Relaxed surfaces of Ni3RhGa4 (R3)

Miller indices refer to the conventional cell with roughly a = 6.6 Å, c = 8.1 Å. A slab's termination, or an adsorbate's site, needn't be the most stable one. Unless it was free, the lattice is the bulk crystal's, which may come from another functional.

A (10-11) slab (12 Ga, 9 Ni and 3 Rh atoms), relaxed in PBEsol with the first 8 atoms held:
24
Lattice="4.662 0 0 -0.0306 4.6619 0 0 0 27.0083" pbc="T T F"
Ni 3.527 3.493 11.832
Ga 1.224 2.547 11.873
Ga 3.591 1.064 12.741
Ni 1.161 0.155 12.795
Rh 2.164 2.482 14.15
Ga 4.434 3.437 14.23
Ga 2.092 0.211 15.104
Ni 4.484 1.133 15.176
Ga 1.063 2.642 7.258
Ni 3.441 3.477 7.425
Ga 3.573 1.087 7.883
Ni 1.181 0.228 8.15
Rh 2.162 2.441 9.5
Ga 4.459 3.448 9.619
Ga 2.134 0.185 10.439
Ni 4.512 1.125 10.486
Ga 1.176 2.597 16.545
Ni 3.5 3.55 16.516
Ga 3.518 1.147 17.345
Ni 1.125 0.185 17.426
Rh 2.113 2.572 18.828
Ga 4.425 3.469 19.043
Ni 4.571 1.144 19.508
Ga 2.244 0.282 19.695

A (10-11) slab (12 Ga, 9 Ni and 3 Rh atoms), relaxed in PBEsol with the first 8 atoms held:
24
Lattice="4.662 0 0 -0.0306 4.6619 0 0 0 26.9703" pbc="T T F"
Rh 2.164 2.482 11.832
Ga 4.434 3.437 11.912
Ga 2.092 0.211 12.786
Ni 4.484 1.133 12.858
Ga 1.193 2.578 14.216
Ni 3.497 3.524 14.175
Ni 1.131 0.185 15.138
Ga 3.56 1.094 15.085
Rh 2.249 2.511 7.29
Ga 4.568 3.342 7.294
Ga 2.139 0.209 8.036
Ni 4.495 1.037 8.226
Ni 3.532 3.498 9.539
Ga 1.232 2.52 9.56
Ga 3.594 1.05 10.441
Ni 1.178 0.137 10.45
Rh 2.121 2.479 16.535
Ga 4.408 3.451 16.566
Ga 2.065 0.183 17.381
Ni 4.434 1.184 17.487
Ni 3.477 3.479 18.821
Ga 1.139 2.608 19.07
Ni 0.959 0.241 19.508
Ga 3.287 1.09 19.638

A (01-12) slab (16 Ga, 12 Ni and 4 Rh atoms), relaxed in PBEsol with the first 11 atoms held:
32
Lattice="4.662 0 0 0 6.5714 0 0 0 27.1288" pbc="T T F"
Ni 3.527 5.643 11.12
Ni 4.484 1.607 11.803
Rh 2.164 3.286 12.036
Ni 1.131 5.893 12.737
Ga 4.434 3.902 12.77
Ga 3.56 0 13.344
Ga 1.193 1.662 13.784
Ni 3.497 2.357 14.427
Ga 2.062 4.294 14.404
Ni 4.454 4.893 15.11
Rh 2.133 0 15.343
Ga 1.188 1.928 7.259
Ga 2.247 4.377 7.805
Ni 3.539 2.371 7.957
Ni 4.562 4.774 8.515
Rh 2.163 0.091 8.631
Ga 4.453 0.542 9.336
Ni 1.165 2.617 9.551
Ga 3.619 3.287 10.109
Ga 1.247 5.002 10.459
Ga 2.096 0.988 11.078
Ni 1.159 2.58 16.034
Ga 4.423 0.641 16.06
Ga 3.564 3.187 16.683
Ga 1.206 4.853 17.018
Ni 3.503 5.583 17.475
Ga 1.944 1.043 17.907
Ni 4.288 1.317 18.514
Rh 2.276 3.417 18.746
Ni 0.83 5.749 19.158
Ga 4.608 3.498 19.481
Ga 3.138 5.87 19.763

A (11-23) slab (20 Ga, 15 Ni and 5 Rh atoms), relaxed in PBEsol with the first 11 atoms held:
40
Lattice="4.662 0 0 -0.0306 10.3971 0 0 0 23.3663" pbc="T T F"
Ga 4.434 6.084 9.925
Ni 1.131 1.731 11.352
Ga 2.062 6.975 11.351
Rh 2.133 9.433 11.516
Ga 1.193 4.283 11.6
Ga 3.56 2.567 11.711
Ni 4.454 7.768 11.829
Ni 3.497 5.147 11.988
Ga 4.404 10.251 12.016
Ga 2.062 0.745 13.441
Ni 1.1 5.898 13.442
Ga 2.132 9.076 7.176
Rh 2.225 1.102 7.436
Ni 1.173 3.904 7.408
Ga 3.583 4.632 7.442
Ga 1.075 6.372 7.404
Ga 4.532 1.887 7.543
Ni 4.461 9.795 7.731
Ni 3.443 7.193 7.892
Ni 1.141 7.963 9.238
Ga 2.129 2.789 9.299
Rh 2.162 5.268 9.432
Ga 1.265 0.144 9.501
Ni 4.5 3.6 9.729
Ga 3.577 8.793 9.664
Ni 3.616 0.996 9.865
Rh 2.125 3.196 13.614
Ga 1.147 8.432 13.678
Ga 3.49 6.748 13.79
Ni 4.445 1.521 13.921
Ga 4.426 4.016 14.06
Ni 3.458 9.316 14.102
Ni 1.008 10.075 15.436
Ga 2.156 4.944 15.7
Rh 2.094 7.429 15.696
Ni 4.499 5.751 15.763
Ga 3.359 0.491 15.915
Ga 1.173 2.152 15.9
Ni 3.492 2.91 15.938
Ga 4.412 8.131 16.224

A (3-1-21) slab (20 Ga, 15 Ni and 5 Rh atoms), relaxed in PBEsol with the first 11 atoms held:
40
Lattice="4.662 0 0 -0.0918 10.4515 0 0 0 23.2981" pbc="T T F"
Ga 1.224 4.43 9.89
Rh 2.133 9.56 9.878
Ga 3.591 3.49 11.329
Ni 4.454 8.81 11.398
Ni 3.558 1.086 11.511
Ga 4.434 6.277 11.603
Ga 2.062 7.952 11.745
Ni 1.161 2.7 11.782
Ga 1.255 0.257 11.969
Rh 2.164 5.387 11.957
Ga 3.53 9.769 13.408
Ga 3.581 1.315 7.177
Ga 4.559 4.151 7.4
Ga 2.149 5.903 7.493
Ni 4.531 6.598 7.471
Ga 1.16 8.651 7.628
Ni 3.507 9.426 7.553
Ni 1.216 0.647 7.713
Rh 2.236 3.322 7.803
Ni 4.541 2.531 9.29
Ga 3.563 7.665 9.307
Ni 3.532 5.24 9.438
Ga 4.519 0.003 9.56
Ga 2.16 1.708 9.667
Ni 1.158 6.865 9.72
Ni 4.415 4.661 13.48
Ga 4.47 2.109 13.647
Ni 3.486 7.357 13.621
Ga 2.068 3.77 13.799
Ni 1.102 8.984 13.86
Ga 1.159 6.529 14.029
Rh 2.196 1.208 14.07
Ni 4.523 0.464 15.453
Ni 3.515 3.13 15.594
Ni 1.054 4.757 15.745
Ga 3.42 5.515 15.678
Ga 4.36 8.436 15.846
Ga 2.1 10.055 15.934
Rh 2.071 7.563 16.017
Ga 1.145 2.429 16.166
